Relaxed structures from a DFT study of TaBr3 adsorbed on Al-terminated Al3Ta(110)

They can include metastable forms and reference structures, such as a clean host or a free molecule. Learned potentials proposed many of the starting structures, and made any amorphous part.

A slab (Al66Br3Ta19), relaxed in rev-vdW-DF2 with the first 48 atoms held:
88
Lattice="10.8783 0 0 -2.7196 12.8247 0 0 0 25" pbc="T T F"
Al 1.36 2.138 6
Al 4.079 2.138 6
Al 6.799 2.138 6
Al 9.518 2.138 6
Al -1.36 6.412 6
Al 1.36 6.412 6
Al 4.079 6.412 6
Al 6.799 6.412 6
Al -1.36 10.687 6
Al 1.36 10.687 6
Al 4.079 10.687 6
Al 6.799 10.687 6
Al 0 0 7.36
Ta 2.72 0 7.36
Al 5.439 0 7.36
Ta 8.159 0 7.36
Ta 0 4.275 7.36
Al 2.72 4.275 7.36
Ta 5.439 4.275 7.36
Al 8.159 4.275 7.36
Al 0 8.55 7.36
Ta 2.72 8.55 7.36
Al 5.439 8.55 7.36
Ta 8.159 8.55 7.36
Al 1.36 2.138 8.72
Al 4.079 2.138 8.72
Al 6.799 2.138 8.72
Al 9.518 2.138 8.72
Al -1.36 6.412 8.72
Al 1.36 6.412 8.72
Al 4.079 6.412 8.72
Al 6.799 6.412 8.72
Al -1.36 10.687 8.72
Al 1.36 10.687 8.72
Al 4.079 10.687 8.72
Al 6.799 10.687 8.72
Ta 0 0 10.079
Al 2.72 0 10.079
Ta 5.439 0 10.079
Al 8.159 0 10.079
Al 0 4.275 10.079
Ta 2.72 4.275 10.079
Al 5.439 4.275 10.079
Ta 8.159 4.275 10.079
Ta 0 8.55 10.079
Al 2.72 8.55 10.079
Ta 5.439 8.55 10.079
Al 8.159 8.55 10.079
Al 1.359 2.132 11.405
Al 4.079 2.13 11.439
Al 6.798 2.134 11.403
Al 9.517 2.139 11.401
Al 1.36 6.416 11.397
Al 4.08 6.414 11.418
Al 9.516 6.418 11.402
Al -1.357 10.691 11.415
Al 1.361 10.692 11.416
Al 4.081 10.684 11.415
Al 6.803 10.685 11.412
Al 6.793 6.414 11.462
Ta 2.717 0.018 12.787
Ta 8.163 0.005 12.787
Ta -0.006 4.281 12.783
Ta 5.435 4.255 12.782
Ta 2.726 8.53 12.791
Ta 8.171 8.55 12.778
Al 5.436 0 13.001
Al 2.708 4.273 12.98
Al 8.162 4.296 12.988
Al 5.449 8.547 12.993
Al 0.004 8.573 12.989
Al -2.717 12.816 12.997
Al 1.342 2.129 14.038
Al 9.541 2.135 14.046
Al -1.345 6.434 14.048
Al 1.342 6.427 14.021
Al 6.833 2.068 14.059
Al 4.092 6.447 14.147
Al -1.348 10.697 14.053
Al 1.371 10.687 14.065
Al 4.084 10.685 14.061
Al 6.81 10.686 14.057
Al 4.071 2.095 14.212
Al 6.837 6.512 14.222
Ta 5.686 4.323 15.427
Br 3.83 5.737 16.636
Br 4.3 2.277 16.707
Br 7.795 3.846 16.717

A slab (Al66Br3Ta19), relaxed in rev-vdW-DF2 with the first 48 atoms held:
88
Lattice="10.8783 0 0 -2.7196 12.8247 0 0 0 25" pbc="T T F"
Al 1.36 2.138 6
Al 4.079 2.138 6
Al 6.799 2.138 6
Al 9.518 2.138 6
Al -1.36 6.412 6
Al 1.36 6.412 6
Al 4.079 6.412 6
Al 6.799 6.412 6
Al -1.36 10.687 6
Al 1.36 10.687 6
Al 4.079 10.687 6
Al 6.799 10.687 6
Al 0 0 7.36
Ta 2.72 0 7.36
Al 5.439 0 7.36
Ta 8.159 0 7.36
Ta 0 4.275 7.36
Al 2.72 4.275 7.36
Ta 5.439 4.275 7.36
Al 8.159 4.275 7.36
Al 0 8.55 7.36
Ta 2.72 8.55 7.36
Al 5.439 8.55 7.36
Ta 8.159 8.55 7.36
Al 1.36 2.138 8.72
Al 4.079 2.138 8.72
Al 6.799 2.138 8.72
Al 9.518 2.138 8.72
Al -1.36 6.412 8.72
Al 1.36 6.412 8.72
Al 4.079 6.412 8.72
Al 6.799 6.412 8.72
Al -1.36 10.687 8.72
Al 1.36 10.687 8.72
Al 4.079 10.687 8.72
Al 6.799 10.687 8.72
Ta 0 0 10.079
Al 2.72 0 10.079
Ta 5.439 0 10.079
Al 8.159 0 10.079
Al 0 4.275 10.079
Ta 2.72 4.275 10.079
Al 5.439 4.275 10.079
Ta 8.159 4.275 10.079
Ta 0 8.55 10.079
Al 2.72 8.55 10.079
Ta 5.439 8.55 10.079
Al 8.159 8.55 10.079
Al 4.079 2.139 11.421
Al 6.798 2.141 11.395
Al 9.521 2.142 11.403
Al 1.357 6.414 11.417
Al 4.078 6.41 11.415
Al 6.796 6.413 11.413
Al 9.515 6.414 11.414
Al -1.36 10.684 11.406
Al 1.361 10.679 11.437
Al 4.08 10.682 11.406
Al 6.8 10.689 11.4
Al 1.365 2.139 11.46
Ta 8.164 0.004 12.784
Ta -0.011 4.279 12.781
Ta 5.433 4.25 12.788
Ta 2.723 8.559 12.791
Ta 8.151 8.563 12.782
Ta 0.003 12.803 12.78
Al -0.004 0.024 12.989
Al 2.709 4.273 12.989
Al 8.153 4.298 12.992
Al 5.438 8.536 12.998
Al 0.001 8.558 12.998
Al 2.73 12.819 12.98
Al 6.816 2.15 14.02
Al 9.501 2.161 14.048
Al 4.096 10.676 14.039
Al 6.776 10.685 14.045
Al 1.35 6.417 14.064
Al 4.073 6.415 14.059
Al 6.787 6.407 14.057
Al 9.507 6.419 14.058
Al -1.397 10.623 14.066
Al 1.325 2.241 14.219
Al 4.065 2.168 14.152
Al 1.37 10.643 14.212
Ta 2.473 0.052 15.427
Br 4.367 1.409 16.632
Br 1.087 10.786 16.702
Br -2.362 12.495 16.741

A slab (Al66Br3Ta19), relaxed in rev-vdW-DF2 with the first 48 atoms held:
88
Lattice="10.8783 0 0 -2.7196 12.8247 0 0 0 25" pbc="T T F"
Al 1.36 2.138 6
Al 4.079 2.138 6
Al 6.799 2.138 6
Al 9.518 2.138 6
Al -1.36 6.412 6
Al 1.36 6.412 6
Al 4.079 6.412 6
Al 6.799 6.412 6
Al -1.36 10.687 6
Al 1.36 10.687 6
Al 4.079 10.687 6
Al 6.799 10.687 6
Al 0 0 7.36
Ta 2.72 0 7.36
Al 5.439 0 7.36
Ta 8.159 0 7.36
Ta 0 4.275 7.36
Al 2.72 4.275 7.36
Ta 5.439 4.275 7.36
Al 8.159 4.275 7.36
Al 0 8.55 7.36
Ta 2.72 8.55 7.36
Al 5.439 8.55 7.36
Ta 8.159 8.55 7.36
Al 1.36 2.138 8.72
Al 4.079 2.138 8.72
Al 6.799 2.138 8.72
Al 9.518 2.138 8.72
Al -1.36 6.412 8.72
Al 1.36 6.412 8.72
Al 4.079 6.412 8.72
Al 6.799 6.412 8.72
Al -1.36 10.687 8.72
Al 1.36 10.687 8.72
Al 4.079 10.687 8.72
Al 6.799 10.687 8.72
Ta 0 0 10.079
Al 2.72 0 10.079
Ta 5.439 0 10.079
Al 8.159 0 10.079
Al 0 4.275 10.079
Ta 2.72 4.275 10.079
Al 5.439 4.275 10.079
Ta 8.159 4.275 10.079
Ta 0 8.55 10.079
Al 2.72 8.55 10.079
Ta 5.439 8.55 10.079
Al 8.159 8.55 10.079
Al 1.361 2.129 11.436
Al 4.08 2.132 11.406
Al 6.8 2.139 11.4
Al 9.519 2.134 11.41
Al 1.36 6.414 11.422
Al 4.079 6.415 11.396
Al 6.801 6.417 11.402
Al -1.363 10.689 11.416
Al 1.358 10.685 11.415
Al 4.076 10.687 11.414
Al 6.795 10.689 11.414
Al -1.354 6.415 11.457
Ta 2.723 0.009 12.791
Ta 8.15 0.011 12.782
Ta 0.003 4.255 12.777
Ta 5.444 4.279 12.784
Ta 2.713 8.525 12.788
Ta 8.147 8.554 12.781
Al 0.001 0.009 12.998
Al 2.729 4.269 12.982
Al 8.155 4.297 12.991
Al -0.01 8.548 12.989
Al 5.433 8.572 12.992
Al 2.718 12.81 12.998
Al 4.096 2.126 14.039
Al 6.777 2.133 14.045
Al 4.095 6.424 14.021
Al 6.781 6.435 14.048
Al 9.481 2.071 14.073
Al -1.37 10.692 14.063
Al 1.352 10.689 14.06
Al 4.066 10.681 14.057
Al 6.787 10.694 14.058
Al 1.368 2.095 14.208
Al 1.345 6.44 14.154
Al 9.483 6.519 14.209
Ta -0.263 4.324 15.425
Br 1.618 5.708 16.636
Br 1.099 2.262 16.701
Br 8.507 4.008 16.758

A slab (Al66Br3Ta19), relaxed in rev-vdW-DF2 with the first 48 atoms held:
88
Lattice="10.8783 0 0 -2.7196 12.8247 0 0 0 25" pbc="T T F"
Al 1.36 2.138 6
Al 4.079 2.138 6
Al 6.799 2.138 6
Al 9.518 2.138 6
Al -1.36 6.412 6
Al 1.36 6.412 6
Al 4.079 6.412 6
Al 6.799 6.412 6
Al -1.36 10.687 6
Al 1.36 10.687 6
Al 4.079 10.687 6
Al 6.799 10.687 6
Al 0 0 7.36
Ta 2.72 0 7.36
Al 5.439 0 7.36
Ta 8.159 0 7.36
Ta 0 4.275 7.36
Al 2.72 4.275 7.36
Ta 5.439 4.275 7.36
Al 8.159 4.275 7.36
Al 0 8.55 7.36
Ta 2.72 8.55 7.36
Al 5.439 8.55 7.36
Ta 8.159 8.55 7.36
Al 1.36 2.138 8.72
Al 4.079 2.138 8.72
Al 6.799 2.138 8.72
Al 9.518 2.138 8.72
Al -1.36 6.412 8.72
Al 1.36 6.412 8.72
Al 4.079 6.412 8.72
Al 6.799 6.412 8.72
Al -1.36 10.687 8.72
Al 1.36 10.687 8.72
Al 4.079 10.687 8.72
Al 6.799 10.687 8.72
Ta 0 0 10.079
Al 2.72 0 10.079
Ta 5.439 0 10.079
Al 8.159 0 10.079
Al 0 4.275 10.079
Ta 2.72 4.275 10.079
Al 5.439 4.275 10.079
Ta 8.159 4.275 10.079
Ta 0 8.55 10.079
Al 2.72 8.55 10.079
Ta 5.439 8.55 10.079
Al 8.159 8.55 10.079
Al 1.351 2.139 11.415
Al 4.076 2.135 11.416
Al 6.797 2.138 11.412
Al 9.511 2.133 11.415
Al -1.361 6.413 11.409
Al 1.355 6.397 11.424
Al 4.08 6.409 11.408
Al 6.798 6.41 11.413
Al -1.356 10.687 11.414
Al 1.366 10.692 11.445
Al 4.074 10.69 11.433
Al 6.8 10.693 11.408
Ta -0.023 4.284 12.781
Ta 5.427 4.274 12.797
Ta 2.717 8.516 12.768
Ta 8.16 8.553 12.78
Ta -0.014 12.807 12.795
Ta 5.424 12.806 12.794
Al 5.435 0.025 12.942
Al 5.451 8.57 12.945
Al 10.861 0.002 13.008
Al 2.71 4.286 12.994
Al 8.14 4.268 12.999
Al -0.011 8.554 13.014
Al 9.474 6.4 14.047
Al 1.343 2.139 14.06
Al 4.055 2.133 14.067
Al 6.791 2.134 14.063
Al 9.507 2.14 14.053
Al 4.091 6.433 14.067
Al 6.788 6.417 14.058
Al -1.403 10.694 14.085
Al 4.044 10.703 14.138
Al 6.787 10.683 14.059
Al 1.299 6.305 14.191
Al 1.346 10.851 14.21
Ta 2.414 8.704 15.412
Br 1.994 6.233 16.625
Br 0.185 9.278 16.605
Br 4.485 9.135 16.784

A slab (Al66Br3Ta19), relaxed in rev-vdW-DF2 with the first 48 atoms held:
88
Lattice="10.8783 0 0 -2.7196 12.8247 0 0 0 25" pbc="T T F"
Al 1.36 2.138 6
Al 4.079 2.138 6
Al 6.799 2.138 6
Al 9.518 2.138 6
Al -1.36 6.412 6
Al 1.36 6.412 6
Al 4.079 6.412 6
Al 6.799 6.412 6
Al -1.36 10.687 6
Al 1.36 10.687 6
Al 4.079 10.687 6
Al 6.799 10.687 6
Al 0 0 7.36
Ta 2.72 0 7.36
Al 5.439 0 7.36
Ta 8.159 0 7.36
Ta 0 4.275 7.36
Al 2.72 4.275 7.36
Ta 5.439 4.275 7.36
Al 8.159 4.275 7.36
Al 0 8.55 7.36
Ta 2.72 8.55 7.36
Al 5.439 8.55 7.36
Ta 8.159 8.55 7.36
Al 1.36 2.138 8.72
Al 4.079 2.138 8.72
Al 6.799 2.138 8.72
Al 9.518 2.138 8.72
Al -1.36 6.412 8.72
Al 1.36 6.412 8.72
Al 4.079 6.412 8.72
Al 6.799 6.412 8.72
Al -1.36 10.687 8.72
Al 1.36 10.687 8.72
Al 4.079 10.687 8.72
Al 6.799 10.687 8.72
Ta 0 0 10.079
Al 2.72 0 10.079
Ta 5.439 0 10.079
Al 8.159 0 10.079
Al 0 4.275 10.079
Ta 2.72 4.275 10.079
Al 5.439 4.275 10.079
Ta 8.159 4.275 10.079
Ta 0 8.55 10.079
Al 2.72 8.55 10.079
Ta 5.439 8.55 10.079
Al 8.159 8.55 10.079
Al 1.36 2.134 11.396
Al 4.08 2.136 11.422
Al 9.517 2.134 11.402
Al -1.361 6.411 11.4
Al 1.359 6.418 11.406
Al 4.079 6.42 11.435
Al 6.798 6.416 11.412
Al -1.357 10.688 11.414
Al 1.361 10.69 11.415
Al 4.082 10.685 11.416
Al 6.803 10.686 11.414
Al 6.794 2.135 11.455
Ta 2.725 0.025 12.789
Ta -0.005 4.272 12.784
Ta 5.436 4.293 12.776
Ta 2.717 8.54 12.79
Ta 8.168 8.54 12.781
Ta 5.45 12.821 12.781
Al 5.448 0.002 12.99
Al 2.71 4.281 12.981
Al 8.162 4.254 12.992
Al 5.439 8.541 12.998
Al 0.001 8.565 12.998
Al -2.714 12.804 12.993
Al 1.344 2.126 14.021
Al 9.536 2.116 14.048
Al -1.338 6.418 14.045
Al 1.343 6.424 14.038
Al 6.836 6.48 14.078
Al -1.346 10.694 14.057
Al 1.367 10.685 14.06
Al 4.089 10.683 14.063
Al 6.81 10.681 14.057
Al 6.833 2.032 14.201
Al 4.093 2.112 14.155
Al 4.071 6.453 14.205
Ta 5.707 4.23 15.424
Br 3.828 2.841 16.637
Br 4.344 6.286 16.701
Br 7.814 4.502 16.772
